Relaxed point defects in InP (F-43m)

Each is one defect in a periodic cell, named by the atoms that it adds and removes. Nearby atoms may have rearranged, and its site needn't be the most stable one. Unless it was free, the lattice is the bulk crystal's, which may come from another functional.

Si in place of one P atom (In64P63Si, charge -1), relaxed in r2SCAN:
128
Lattice="-11.8136 0 11.8136 0 11.8136 11.8136 -11.8136 11.8136 0" pbc="T T T"
In -5.901 2.956 2.955
In -8.861 5.917 2.953
In -11.815 8.88 2.955
In -14.749 11.815 2.954
P -4.428 4.435 4.434
P -7.38 7.387 4.433
P -10.325 10.327 4.44
P -13.305 13.305 4.445
In -8.859 2.956 5.913
In -2.958 2.952 5.911
In -11.816 5.909 5.911
In -5.908 5.91 5.904
In -14.766 8.86 5.906
In -8.866 8.862 5.906
In -17.718 11.81 5.909
In -11.815 11.815 5.889
P -7.378 4.436 7.385
P -10.337 7.386 7.38
P -4.429 7.384 7.384
P -13.286 10.336 7.383
P -7.38 10.334 7.379
P -16.242 13.287 7.383
P -10.339 13.29 7.379
P -13.294 16.248 7.382
In -11.81 2.952 8.882
In -5.901 2.952 8.853
In -14.766 5.903 8.862
In -8.865 5.916 8.853
In -2.952 5.909 8.861
In -17.722 8.86 8.862
In -11.816 8.856 8.859
In -5.907 8.865 8.86
In -20.672 11.815 8.878
In -14.769 11.81 8.858
In -8.86 11.815 8.852
In -11.815 14.77 8.854
P -10.317 4.444 10.323
P -13.284 7.375 10.342
P -7.378 7.381 10.331
P -16.244 10.336 10.34
P -10.334 10.334 10.335
P -4.426 10.333 10.333
P -19.181 13.306 10.321
P -13.292 13.29 10.336
P -7.382 13.286 10.336
P -16.245 16.249 10.332
P -10.338 16.245 10.337
P -13.294 19.2 10.334
In -14.746 2.952 11.818
In -17.716 5.909 11.811
In -11.81 5.885 11.817
In -5.9 5.916 11.817
In -20.673 8.88 11.812
In -14.768 8.856 11.811
In -8.859 8.853 11.812
In -23.607 11.831 11.834
In -17.738 11.815 11.811
In -11.815 11.812 11.812
In -5.898 11.814 11.814
In -20.686 14.752 11.825
In -14.774 14.771 11.812
In -8.858 14.77 11.811
In -11.814 17.73 11.814
In -14.768 20.675 11.819
P -13.304 4.443 13.31
P -16.246 7.385 13.29
P -10.337 7.378 13.291
P -19.185 10.325 13.302
P -13.293 10.335 13.293
P -7.381 10.334 13.289
Si -22.15 13.299 13.289
P -16.249 13.29 13.287
P -10.337 13.289 13.291
P -4.425 13.289 13.294
P -13.291 16.245 13.289
P -7.382 16.245 13.292
P -19.182 16.257 13.27
P -16.241 19.199 13.291
P -10.337 19.203 13.29
P -13.302 22.139 13.278
In -20.694 11.832 14.745
In -14.773 5.915 14.762
In -17.719 8.861 14.761
In -11.815 8.854 14.768
In -14.777 11.816 14.767
In -8.858 11.812 14.769
In -23.614 14.752 14.754
In -17.742 14.767 14.764
In -11.816 14.77 14.77
In -20.677 17.698 14.763
In -14.771 17.723 14.77
In -17.719 20.67 14.769
P -13.295 7.381 16.249
P -16.247 10.333 16.248
P -10.339 10.334 16.246
P -13.292 13.287 16.245
P -7.382 13.29 16.246
P -16.247 16.236 16.24
P -10.335 16.245 16.245
P -19.201 19.189 16.238
P -13.287 19.195 16.242
P -16.242 22.15 16.241
P -19.189 13.275 16.252
P -22.169 16.257 16.258
In -14.766 8.865 17.72
In -17.72 11.823 17.721
In -11.815 11.815 17.728
In -20.677 14.766 17.699
In -14.771 14.769 17.724
In -23.623 17.728 17.726
In -17.723 17.716 17.718
In -20.671 20.67 17.721
P -13.294 10.333 19.201
P -16.244 13.287 19.197
P -10.334 13.289 19.202
P -19.201 16.235 19.194
P -13.285 16.235 19.202
P -22.149 19.198 19.2
P -16.244 19.192 19.198
P -19.2 22.15 19.199
In -14.769 11.822 20.672
In -17.717 14.769 20.671
In -20.671 17.723 20.67
In -23.622 20.673 20.673
P -13.299 13.274 22.142
P -22.163 22.139 22.138
P -16.24 16.235 22.157
P -19.199 19.195 22.154

Si in place of one P atom (In64P63Si, charge +1, atomic moments summing to 1.1 μB), relaxed in r2SCAN:
128
Lattice="-11.8136 0 11.8136 0 11.8136 11.8136 -11.8136 11.8136 0" pbc="T T T"
In -11.8 8.884 2.949
In -0.037 2.964 2.977
In -8.862 5.909 2.951
In -2.969 5.92 2.959
In -5.897 8.856 2.962
P -4.434 4.424 4.428
P -7.383 7.38 4.43
P -10.315 10.334 4.442
P -13.312 13.286 4.455
In -2.969 2.966 5.923
In -5.907 5.911 5.906
In -0.007 5.917 5.92
In -14.764 8.862 5.906
In -8.851 8.856 5.917
In -2.951 8.857 5.905
In -11.807 11.812 5.908
In -5.883 11.806 5.929
In -8.853 14.767 5.912
P -7.384 4.425 7.378
P -10.345 7.384 7.38
P -4.429 7.38 7.385
P -13.287 10.333 7.384
P -7.379 10.334 7.391
P -16.242 13.27 7.384
P -10.333 13.288 7.382
P -13.287 16.238 7.392
In -5.891 2.966 8.843
In -8.854 5.921 8.843
In -2.976 11.807 8.836
In -14.768 5.908 8.858
In -2.953 5.912 8.861
In -17.72 8.861 8.862
In -11.814 8.861 8.864
In -5.907 8.858 8.863
In -0.008 8.858 8.851
In -14.761 11.81 8.866
In -8.86 11.815 8.863
In -11.808 14.764 8.865
In -5.909 14.769 8.863
In -8.857 17.723 8.869
P -10.334 4.437 10.319
P -13.291 7.378 10.336
P -7.387 7.38 10.343
P -16.243 10.333 10.339
P -10.336 10.335 10.337
P -4.434 10.337 10.337
P -19.173 13.285 10.313
P -13.287 13.286 10.339
P -7.384 13.289 10.337
P -16.236 16.238 10.34
P -10.335 16.242 10.339
P -13.286 19.194 10.341
In -8.838 2.964 11.77
In -11.816 5.904 11.812
In -5.894 5.916 11.806
In -20.676 8.883 11.824
In -14.763 8.862 11.813
In -8.865 8.864 11.817
In -2.959 8.861 11.805
In -17.72 11.812 11.819
In -11.811 11.814 11.815
In -5.91 11.818 11.814
In -14.761 14.763 11.818
In -8.86 14.767 11.815
In -2.963 14.772 11.808
In -11.808 17.721 11.818
In -5.914 17.724 11.812
P -13.306 4.436 13.294
P -16.246 7.384 13.281
P -10.337 7.372 13.29
P -19.185 10.334 13.31
P -13.289 10.336 13.29
P -7.384 10.335 13.29
Si -22.143 13.28 13.297
P -16.244 13.289 13.292
P -10.336 13.288 13.29
P -4.427 13.288 13.289
P -19.187 16.24 13.285
P -13.286 16.242 13.291
P -7.385 16.243 13.29
P -16.239 19.197 13.301
P -10.335 19.203 13.291
P -13.292 22.155 13.278
In -8.862 5.901 14.765
In -11.81 8.864 14.763
In -5.913 8.862 14.768
In -14.764 11.816 14.766
In -8.862 11.815 14.765
In -2.957 11.814 14.766
In -20.643 11.852 14.799
In -17.715 14.766 14.773
In -11.811 14.767 14.766
In -5.911 14.765 14.763
In -14.756 17.723 14.769
P -13.284 7.379 16.239
P -16.235 10.334 16.246
P -10.337 10.336 16.242
P -13.29 13.29 16.242
P -7.385 13.287 16.242
P -16.238 16.247 16.243
P -10.336 16.243 16.242
P -19.197 19.188 16.243
P -13.281 19.21 16.236
P -16.244 22.144 16.243
P -19.157 13.285 16.283
P -22.155 16.243 16.255
In -8.859 8.861 17.714
In -11.813 11.818 17.715
In -5.912 11.81 17.714
In -14.764 14.77 17.717
In -8.864 14.766 17.715
In -17.718 17.719 17.721
In -11.814 17.726 17.712
P -13.29 10.336 19.191
P -16.243 13.302 19.197
P -10.338 13.289 19.198
P -19.196 16.247 19.202
P -13.292 16.251 19.188
P -22.139 19.196 19.2
P -16.243 19.197 19.196
P -19.197 22.143 19.195
In -8.861 11.813 20.667
In -11.82 14.773 20.662
P -13.329 13.293 22.111
P -16.25 16.25 22.148
P -22.161 22.151 22.143
P -19.203 19.209 22.158
In -11.849 11.856 23.583

Si in place of one P atom (In64P63Si, atomic moments summing to 0.6 μB), relaxed in r2SCAN:
128
Lattice="-11.8136 0 11.8136 0 11.8136 11.8136 -11.8136 11.8136 0" pbc="T T T"
In -14.754 11.815 2.945
In -8.862 5.914 2.952
In -11.813 8.876 2.953
In -5.903 8.857 2.956
P -4.429 4.427 4.429
P -7.379 7.378 4.434
P -10.323 10.318 4.445
P -13.282 13.3 4.423
In -2.953 2.958 5.906
In -11.817 5.908 5.908
In -5.905 5.907 5.907
In -14.764 8.861 5.904
In -8.858 8.856 5.912
In -11.805 11.815 5.894
P -7.384 4.428 7.383
P -10.343 7.385 7.38
P -4.43 7.38 7.384
P -13.288 10.34 7.38
P -7.38 10.333 7.383
P -16.243 13.281 7.384
P -10.335 13.29 7.38
P -13.289 16.24 7.384
In -8.86 5.925 8.847
In -8.869 0.002 8.874
In -11.819 2.95 8.87
In -5.909 2.958 8.861
In -14.767 5.907 8.86
In -2.956 5.906 8.859
In -17.723 8.861 8.863
In -11.814 8.864 8.859
In -5.906 8.865 8.859
In -0.004 8.855 8.854
In -14.763 11.812 8.864
In -8.858 11.816 8.855
In -11.809 14.768 8.86
P -10.334 4.452 10.315
P -13.293 7.388 10.335
P -7.381 7.384 10.334
P -16.248 10.34 10.34
P -10.335 10.337 10.336
P -4.429 10.333 10.334
P -19.205 13.3 10.345
P -13.288 13.291 10.339
P -7.382 13.289 10.335
P -16.245 16.24 10.339
P -10.336 16.245 10.338
P -13.295 19.191 10.333
In -11.808 0.011 11.816
In -14.756 2.949 11.809
In -8.878 2.998 11.828
In -17.719 5.907 11.81
In -11.817 5.91 11.81
In -5.896 5.924 11.812
In -20.674 8.876 11.813
In -14.769 8.864 11.813
In -8.86 8.861 11.814
In -2.959 8.855 11.81
In -17.734 11.815 11.823
In -11.813 11.814 11.815
In -5.903 11.816 11.811
In -14.767 14.768 11.818
In -8.858 14.769 11.812
In -11.812 17.728 11.814
P -13.31 4.45 13.295
P -16.247 7.386 13.284
P -10.337 7.381 13.291
P -19.184 10.32 13.305
P -13.292 10.338 13.293
P -7.382 10.337 13.289
Si -22.151 13.273 13.289
P -16.247 13.291 13.292
P -10.337 13.292 13.291
P -4.427 13.289 13.29
P -13.288 16.246 13.291
P -7.385 16.246 13.29
P -19.177 16.264 13.287
P -16.241 19.198 13.297
P -10.337 19.202 13.29
P -13.304 22.132 13.276
In -11.796 2.997 14.753
In -14.779 5.924 14.768
In -11.814 8.862 14.767
In -5.905 8.865 14.767
In -20.682 11.826 14.764
In -14.773 11.816 14.769
In -8.861 11.814 14.766
In -17.732 14.764 14.774
In -11.816 14.769 14.769
In -5.907 14.768 14.762
In -20.671 17.724 14.771
In -14.768 17.721 14.77
P -13.293 7.384 16.246
P -16.244 10.333 16.247
P -10.339 10.337 16.246
P -13.292 13.289 16.246
P -7.385 13.291 16.243
P -16.245 16.241 16.244
P -10.337 16.246 16.243
P -19.194 19.202 16.247
P -13.287 19.196 16.241
P -16.239 22.154 16.242
P -19.182 13.273 16.26
P -22.154 16.266 16.266
In -11.816 5.925 17.733
In -14.768 8.865 17.721
In -8.86 8.865 17.723
In -17.713 11.817 17.728
In -11.817 11.816 17.725
In -5.911 11.812 17.717
In -20.668 14.765 17.711
In -14.769 14.769 17.723
In -8.865 14.768 17.721
In -17.72 17.721 17.721
P -13.294 10.333 19.198
P -16.244 13.292 19.197
P -10.338 13.29 19.201
P -19.197 16.241 19.197
P -13.29 16.24 19.199
P -22.144 19.198 19.201
P -16.243 19.198 19.198
P -19.199 22.154 19.203
In -14.776 11.817 20.665
In -17.717 14.769 20.672
In -20.671 17.722 20.673
P -13.306 13.272 22.134
P -22.165 22.131 22.135
P -16.241 16.24 22.152
P -19.199 19.197 22.154

Fe in place of one In atom (FeIn26P27, charge -1, atomic moments summing to 3.6 μB), relaxed in r2SCAN:
54
Lattice="-8.8602 0 8.8602 0 8.8602 8.8602 -8.8602 8.8602 0" pbc="T T T"
P -4.431 4.434 4.43
P -7.385 7.387 4.411
P -10.337 10.337 4.421
In -2.948 2.962 5.908
In -5.91 5.93 5.905
In -8.861 8.862 5.898
P -7.375 4.427 7.377
P -10.341 7.378 7.382
P -4.416 7.386 7.385
P -13.296 10.34 7.38
P -7.38 10.337 7.38
P -10.336 13.301 7.386
In -8.86 5.899 8.859
In -11.824 8.865 8.859
In -5.899 8.865 8.861
In -14.81 11.781 8.886
In -8.86 11.826 8.86
In -11.786 14.803 8.894
Fe -8.856 17.68 8.864
P -16.361 10.253 10.22
P -10.344 4.428 10.343
P -13.303 7.385 10.338
P -7.379 7.377 10.341
P -10.339 10.337 10.341
P -4.421 10.338 10.34
P -13.295 13.281 10.325
P -7.383 13.303 10.337
P -10.254 16.325 10.252
In -11.812 5.928 11.815
In -14.814 8.907 11.764
In -8.859 8.864 11.823
In -17.695 11.783 11.77
In -11.825 11.823 11.824
In -5.913 11.82 11.809
In -14.76 14.758 11.821
In -8.899 14.801 11.783
In -11.779 17.704 11.779
P -10.333 7.387 13.309
P -13.289 10.317 13.292
P -7.381 10.337 13.302
P -16.254 13.28 13.287
P -10.324 13.279 13.297
P -13.289 16.252 13.292
In -11.766 8.905 14.817
In -14.754 11.823 14.757
In -8.888 11.779 14.813
In -17.684 14.802 14.798
In -11.821 14.757 14.759
In -14.801 17.705 14.803
P -13.282 13.28 16.258
P -16.325 16.324 16.33
P -10.215 10.244 16.366
In -11.768 11.777 17.693
In -14.794 14.802 17.684

Fe in place of one In atom (FeIn26P27, charge +1, atomic moments summing to 3.6 μB), relaxed in r2SCAN:
54
Lattice="-8.8602 0 8.8602 0 8.8602 8.8602 -8.8602 8.8602 0" pbc="T T T"
In -2.932 0.023 2.932
In -8.863 5.932 2.936
In -5.907 2.962 2.953
P -4.431 4.424 4.43
P -7.379 7.383 4.421
P -10.328 10.332 4.429
In -5.929 0.022 5.927
In -8.867 2.941 5.937
In -2.954 2.963 5.905
In -11.812 5.914 5.91
In -5.905 5.923 5.903
In -8.853 8.863 5.907
P -7.383 4.426 7.383
P -10.335 7.382 7.386
P -4.422 7.384 7.38
P -13.292 10.332 7.391
P -7.38 10.334 7.381
P -10.334 13.282 7.385
In -11.783 2.941 8.857
In -5.935 2.944 8.862
In -14.786 5.932 8.861
In -8.859 5.917 8.86
In -2.935 5.932 8.855
In -11.814 8.863 8.866
In -5.909 8.863 8.854
In -8.86 11.812 8.861
Fe -8.857 17.692 8.864
P -16.361 10.226 10.219
P -10.25 16.323 10.247
P -10.336 4.427 10.337
P -13.297 7.382 10.341
P -7.383 7.381 10.338
P -10.339 10.332 10.341
P -4.426 10.331 10.329
P -13.291 13.284 10.334
P -7.385 13.284 10.337
In -8.857 2.944 11.785
In -11.817 5.922 11.817
In -5.907 5.915 11.813
In -14.795 8.89 11.785
In -8.866 8.864 11.814
In -11.817 11.82 11.818
P -10.34 7.383 13.299
P -13.289 10.326 13.292
P -7.391 10.333 13.294
P -16.245 13.283 13.289
P -10.333 13.283 13.294
P -13.288 16.244 13.292
In -8.861 5.933 14.784
In -11.783 8.889 14.797
In -14.762 11.821 14.764
P -13.286 13.283 16.249
P -16.332 16.323 16.333
P -10.212 10.217 16.371

Fe in place of one In atom (FeIn26P27, charge -3, atomic moments summing to 2 μB), relaxed in r2SCAN:
54
Lattice="-8.8602 0 8.8602 0 8.8602 8.8602 -8.8602 8.8602 0" pbc="T T T"
P -4.43 4.431 4.43
P -7.387 7.377 4.402
P -10.344 10.333 4.41
In -5.914 5.93 5.911
In -8.859 8.861 5.881
In -11.805 11.814 5.916
P -7.374 4.406 7.378
P -10.34 7.372 7.381
P -4.402 7.376 7.392
P -13.31 10.333 7.376
P -7.38 10.336 7.379
P -10.337 13.311 7.381
Fe -8.868 0.07 8.854
In -8.861 5.879 8.859
In -11.838 8.862 8.862
In -5.884 8.863 8.859
In -14.823 11.749 8.923
In -8.858 11.844 8.862
In -11.728 14.845 8.944
P -10.129 16.438 10.132
P -16.401 10.181 10.178
P -10.342 4.406 10.346
P -13.318 7.378 10.333
P -7.378 7.37 10.341
P -10.338 10.336 10.342
P -4.407 10.331 10.347
P -13.288 13.283 10.324
P -7.38 13.315 10.342
In -14.835 8.932 11.747
In -8.946 14.846 11.732
In -11.729 17.633 11.732
In -11.808 5.931 11.806
In -8.86 8.862 11.838
In -17.658 11.747 11.757
In -11.836 11.822 11.841
In -5.917 11.813 11.802
In -14.749 14.741 11.833
P -10.328 7.375 13.319
P -13.285 10.299 13.295
P -7.372 10.332 13.313
P -16.255 13.28 13.292
P -10.323 13.281 13.292
P -13.289 16.254 13.292
In -14.739 11.823 14.744
In -11.83 14.74 14.749
In -11.746 8.922 14.833
In -8.92 11.752 14.818
In -17.632 14.845 14.852
In -14.85 17.632 14.852
P -13.288 13.285 16.259
P -10.186 10.192 16.395
P -16.448 16.439 16.454
In -14.851 14.846 17.636
In -11.763 11.754 17.661

Fe in place of one In atom (FeIn26P27, charge -2, atomic moments summing to 2.7 μB), relaxed in r2SCAN:
54
Lattice="-8.8602 0 8.8602 0 8.8602 8.8602 -8.8602 8.8602 0" pbc="T T T"
P -4.43 4.439 4.43
P -7.383 7.382 4.407
P -10.342 10.34 4.414
In -5.915 5.928 5.912
In -8.862 8.864 5.885
In -11.809 11.821 5.911
P -7.376 4.414 7.38
P -10.339 7.379 7.383
P -4.409 7.38 7.386
P -13.304 10.34 7.378
P -7.382 10.333 7.383
P -10.338 13.31 7.382
In -8.861 5.891 8.86
In -11.834 8.865 8.859
In -5.887 8.865 8.862
In -14.822 11.76 8.911
In -8.859 11.838 8.86
In -11.759 14.824 8.921
Fe -8.858 17.701 8.862
P -16.379 10.21 10.203
P -10.21 16.373 10.21
P -10.342 4.415 10.343
P -13.312 7.38 10.336
P -7.38 7.378 10.34
P -10.335 10.335 10.338
P -4.413 10.34 10.345
P -13.292 13.283 10.323
P -7.381 13.311 10.34
In -11.807 5.928 11.807
In -14.824 8.925 11.755
In -8.858 8.864 11.834
In -17.67 11.762 11.758
In -11.827 11.825 11.827
In -5.914 11.82 11.808
In -14.755 14.753 11.826
In -8.923 14.823 11.759
In -11.76 17.668 11.76
P -10.335 7.381 13.314
P -13.288 10.317 13.294
P -7.376 10.34 13.309
P -16.257 13.283 13.29
P -10.322 13.283 13.293
P -13.289 16.253 13.291
In -11.755 8.921 14.827
In -14.753 11.826 14.755
In -8.91 11.762 14.823
In -17.659 14.823 14.823
In -11.825 14.753 14.755
In -14.82 17.668 14.821
P -13.285 13.283 16.26
P -10.199 10.208 16.38
P -16.37 16.373 16.371
In -11.757 11.76 17.67
In -14.822 14.823 17.658

Fe in place of one In atom (FeIn26P27, atomic moments summing to 4.2 μB), loosely relaxed in r2SCAN:
54
Lattice="-8.8602 0 8.8602 0 8.8602 8.8602 -8.8602 8.8602 0" pbc="T T T"
In -2.924 2.927 0.008
In -2.935 0.01 2.934
In -8.87 5.934 2.934
In -5.909 2.971 2.954
P -4.428 4.437 4.429
P -7.386 7.388 4.428
P -10.335 10.334 4.436
In -5.926 0.012 5.926
In -8.855 2.928 5.937
In -2.953 2.97 5.904
In -5.904 5.92 5.9
In -8.859 8.863 5.911
P -7.384 4.437 7.384
P -10.337 7.38 7.382
P -4.431 7.387 7.387
P -13.281 10.334 7.383
P -7.382 10.337 7.385
P -10.331 13.29 7.388
In -5.936 2.93 8.851
In -14.785 5.934 8.854
In -8.861 5.914 8.861
In -2.935 5.933 8.863
In -11.808 8.863 8.861
In -5.911 8.863 8.86
In -8.86 11.814 8.861
Fe -8.857 17.69 8.863
P -16.368 10.225 10.208
P -10.249 16.343 10.245
P -10.336 4.435 10.338
P -13.289 7.389 10.335
P -7.381 7.38 10.339
P -10.337 10.337 10.339
P -4.438 10.334 10.341
P -13.295 13.281 10.33
P -7.387 13.293 10.334
In -8.864 2.93 11.784
In -11.816 5.922 11.816
In -14.797 8.88 11.783
In -8.862 8.862 11.809
In -11.817 11.819 11.816
In -14.767 14.764 11.813
P -10.333 7.388 13.294
P -13.288 10.331 13.293
P -7.383 10.333 13.284
P -16.248 13.28 13.287
P -10.33 13.28 13.299
P -13.291 16.242 13.291
In -8.854 5.934 14.786
In -11.783 8.878 14.801
In -14.763 11.818 14.766
In -11.814 14.765 14.767
P -13.282 13.28 16.253
P -16.332 16.343 16.335
P -10.204 10.218 16.38

Ni in place of one In atom (In26NiP27, charge -1, atomic moments summing to 1.6 μB), relaxed in r2SCAN:
54
Lattice="-8.8602 0 8.8602 0 8.8602 8.8602 -8.8602 8.8602 0" pbc="T T T"
P -4.428 4.424 4.431
P -7.372 7.375 4.43
P -10.334 10.332 4.43
In -5.915 5.898 5.918
In -8.854 8.856 5.903
In -11.808 11.819 5.912
P -7.386 4.39 7.387
P -10.335 7.37 7.386
P -4.426 7.379 7.378
P -13.291 10.331 7.386
P -7.38 10.34 7.382
P -10.334 13.303 7.383
Ni -8.868 0.086 8.856
In -8.861 5.883 8.86
In -11.816 8.856 8.866
In -5.903 8.859 8.857
In -14.809 11.753 8.896
In -8.857 11.832 8.863
In -11.756 14.838 8.885
P -16.345 10.166 10.237
P -10.179 16.399 10.189
P -10.333 4.39 10.334
P -13.289 7.375 10.349
P -7.384 7.371 10.335
P -10.337 10.34 10.341
P -4.423 10.333 10.335
P -13.285 13.296 10.318
P -7.38 13.306 10.343
In -11.8 5.898 11.806
In -14.787 8.891 11.793
In -8.863 8.858 11.818
In -17.683 11.754 11.772
In -11.823 11.832 11.819
In -5.911 11.818 11.809
In -14.76 14.757 11.821
In -8.89 14.835 11.764
In -11.759 17.706 11.76
P -10.342 7.379 13.296
P -13.292 10.334 13.289
P -7.384 10.333 13.297
P -16.262 13.295 13.297
P -10.322 13.296 13.283
P -13.29 16.255 13.29
In -11.795 8.896 14.785
In -14.759 11.833 14.759
In -8.904 11.761 14.802
In -17.691 14.84 14.825
In -11.823 14.758 14.758
In -14.821 17.706 14.822
P -10.24 10.181 16.338
P -13.297 13.298 16.261
P -16.391 16.401 16.406
In -11.777 11.76 17.677
In -14.819 14.836 17.695

Ni in place of one In atom (In26NiP27, charge +1, atomic moments summing to 1.5 μB), relaxed in r2SCAN:
54
Lattice="-8.8602 0 8.8602 0 8.8602 8.8602 -8.8602 8.8602 0" pbc="T T T"
In -2.923 0.022 2.922
In -8.865 5.946 2.923
In -5.909 2.969 2.954
P -4.431 4.428 4.429
P -7.382 7.386 4.418
P -10.33 10.33 4.429
In -5.937 0.022 5.938
In -2.956 2.97 5.903
In -11.812 5.907 5.91
In -5.903 5.929 5.898
In -8.854 8.861 5.909
In -8.862 2.927 5.953
P -7.381 4.43 7.382
P -10.337 7.38 7.383
P -4.422 7.385 7.382
P -13.29 10.331 7.39
P -7.38 10.333 7.382
P -10.334 13.285 7.387
In -11.767 2.927 8.862
In -5.949 2.932 8.858
In -14.798 5.947 8.857
In -8.86 5.918 8.86
In -2.923 5.949 8.858
In -11.813 8.86 8.865
In -5.91 8.862 8.855
In -8.859 11.814 8.86
Ni -8.855 17.679 8.865
P -16.411 10.182 10.169
P -10.205 16.369 10.203
P -10.337 4.43 10.34
P -13.301 7.385 10.339
P -7.381 7.379 10.34
P -10.339 10.333 10.337
P -4.429 10.33 10.332
P -13.29 13.279 10.332
P -7.385 13.289 10.333
In -8.86 2.931 11.771
In -11.82 5.93 11.819
In -5.907 5.908 11.812
In -14.814 8.898 11.767
In -8.866 8.863 11.81
In -11.817 11.817 11.821
P -10.336 7.385 13.3
P -13.288 10.322 13.294
P -7.389 10.328 13.294
P -16.248 13.28 13.289
P -10.33 13.279 13.296
P -13.288 16.24 13.292
In -8.86 5.947 14.797
In -11.762 8.895 14.817
In -14.76 11.818 14.763
P -13.284 13.277 16.253
P -10.161 10.172 16.42
P -16.377 16.37 16.376

Ni in place of one In atom (In26NiP27, charge -3), loosely relaxed in r2SCAN:
54
Lattice="-8.8602 0 8.8602 0 8.8602 8.8602 -8.8602 8.8602 0" pbc="T T T"
In -5.921 2.979 2.943
P -4.43 4.45 4.429
P -7.392 7.391 4.398
P -10.347 10.344 4.418
In -2.944 2.978 5.915
In -5.916 5.943 5.908
In -8.863 8.865 5.883
P -7.374 4.417 7.377
P -10.338 7.376 7.381
P -4.405 7.388 7.392
P -13.297 10.344 7.374
P -7.382 10.34 7.382
P -10.331 13.326 7.389
In -8.861 5.88 8.86
In -11.833 8.865 8.859
In -5.887 8.866 8.862
In -14.86 11.722 8.922
In -8.86 11.844 8.861
In -11.738 14.853 8.941
Ni -8.855 17.657 8.865
P -16.483 10.117 10.094
P -10.166 16.454 10.16
P -10.345 4.416 10.347
P -13.318 7.391 10.329
P -7.381 7.375 10.34
P -10.337 10.339 10.34
P -4.422 10.345 10.349
P -13.301 13.273 10.31
P -7.389 13.331 10.331
In -14.868 8.958 11.711
In -17.657 11.721 11.718
In -8.948 14.856 11.733
In -11.752 17.667 11.748
In -11.809 5.945 11.808
In -8.858 8.865 11.836
In -11.835 11.828 11.841
In -14.76 14.737 11.822
P -10.327 7.389 13.321
P -13.285 10.292 13.295
P -7.372 10.343 13.304
P -16.272 13.274 13.279
P -10.303 13.272 13.306
P -13.289 16.238 13.29
In -14.742 11.827 14.743
In -11.821 14.735 14.758
In -17.637 14.853 14.846
In -14.829 17.667 14.832
In -11.709 8.954 14.875
In -8.926 11.717 14.867
P -13.275 13.271 16.276
P -16.416 16.453 16.418
P -10.086 10.105 16.496
In -14.843 14.854 17.634
In -11.716 11.717 17.655

Ni in place of one In atom (In26NiP27, charge -2, atomic moments summing to 0.9 μB), relaxed in r2SCAN:
54
Lattice="-8.8602 0 8.8602 0 8.8602 8.8602 -8.8602 8.8602 0" pbc="T T T"
P -4.432 4.432 4.429
P -7.381 7.379 4.401
P -10.329 10.341 4.407
In -5.913 5.927 5.91
In -8.855 8.859 5.883
In -11.816 11.807 5.905
P -7.381 4.417 7.381
P -10.339 7.385 7.382
P -4.402 7.379 7.381
P -13.315 10.34 7.392
P -7.379 10.333 7.38
P -10.342 13.29 7.377
In -8.86 5.898 8.86
Ni -17.712 8.87 8.866
In -11.839 8.859 8.866
In -5.884 8.86 8.854
In -14.839 11.767 8.924
In -8.86 11.827 8.86
In -11.748 14.823 8.907
P -16.413 10.18 10.172
P -10.159 16.381 10.158
P -10.338 4.418 10.341
P -13.322 7.38 10.34
P -7.378 7.384 10.342
P -10.34 10.333 10.341
P -4.404 10.34 10.329
P -13.287 13.291 10.328
P -7.379 13.294 10.343
In -14.839 8.941 11.744
In -17.656 11.769 11.745
In -8.915 14.822 11.749
In -11.731 17.684 11.732
In -11.812 5.928 11.806
In -8.865 8.86 11.836
In -11.831 11.824 11.834
In -5.909 11.806 11.811
In -14.752 14.761 11.828
P -10.339 7.378 13.317
P -13.287 10.308 13.294
P -7.391 10.34 13.315
P -16.25 13.29 13.293
P -10.325 13.288 13.294
P -13.288 16.271 13.292
In -11.739 8.937 14.84
In -14.746 11.823 14.75
In -8.928 11.761 14.842
In -17.671 14.821 14.829
In -11.827 14.759 14.754
In -14.85 17.684 14.848
P -13.285 13.288 16.258
P -10.158 10.163 16.421
P -16.423 16.379 16.418
In -11.735 11.761 17.655
In -14.833 14.822 17.666

Ni in place of one In atom (In26NiP27, atomic moments summing to 2.2 μB), relaxed in r2SCAN:
54
Lattice="-8.8602 0 8.8602 0 8.8602 8.8602 -8.8602 8.8602 0" pbc="T T T"
In -2.929 0.009 2.926
In -5.912 2.971 2.951
P -4.431 4.436 4.43
P -7.385 7.39 4.419
P -10.338 10.337 4.43
In -5.932 0.009 5.932
In -2.952 2.972 5.906
In -5.905 5.928 5.9
In -8.86 8.864 5.906
In -8.864 2.913 5.959
P -7.379 4.433 7.379
P -10.336 7.379 7.383
P -4.424 7.39 7.386
P -13.288 10.337 7.383
P -7.383 10.337 7.384
P -10.332 13.299 7.388
In -14.795 5.947 8.848
In -11.763 2.914 8.861
In -5.953 2.918 8.857
In -8.86 5.908 8.86
In -2.926 5.948 8.868
In -11.812 8.863 8.86
In -5.909 8.864 8.861
In -8.859 11.82 8.861
Ni -8.855 17.669 8.865
P -16.404 10.192 10.173
P -10.226 16.372 10.221
P -10.34 4.433 10.343
P -13.298 7.39 10.336
P -7.383 7.378 10.34
P -10.336 10.337 10.338
P -4.43 10.338 10.339
P -13.294 13.276 10.327
P -7.387 13.302 10.334
In -8.86 2.916 11.765
In -11.818 5.928 11.818
In -14.815 8.894 11.765
In -8.86 8.865 11.814
In -11.818 11.817 11.821
In -14.767 14.758 11.814
In -8.876 14.808 11.784
P -10.334 7.39 13.3
P -13.287 10.322 13.294
P -7.382 10.338 13.294
P -16.254 13.277 13.285
P -10.324 13.276 13.299
P -13.288 16.237 13.292
In -8.849 5.948 14.796
In -11.762 8.891 14.82
In -14.761 11.817 14.761
In -11.813 14.756 14.768
P -13.282 13.274 16.257
P -10.168 10.183 16.416
P -16.356 16.372 16.359
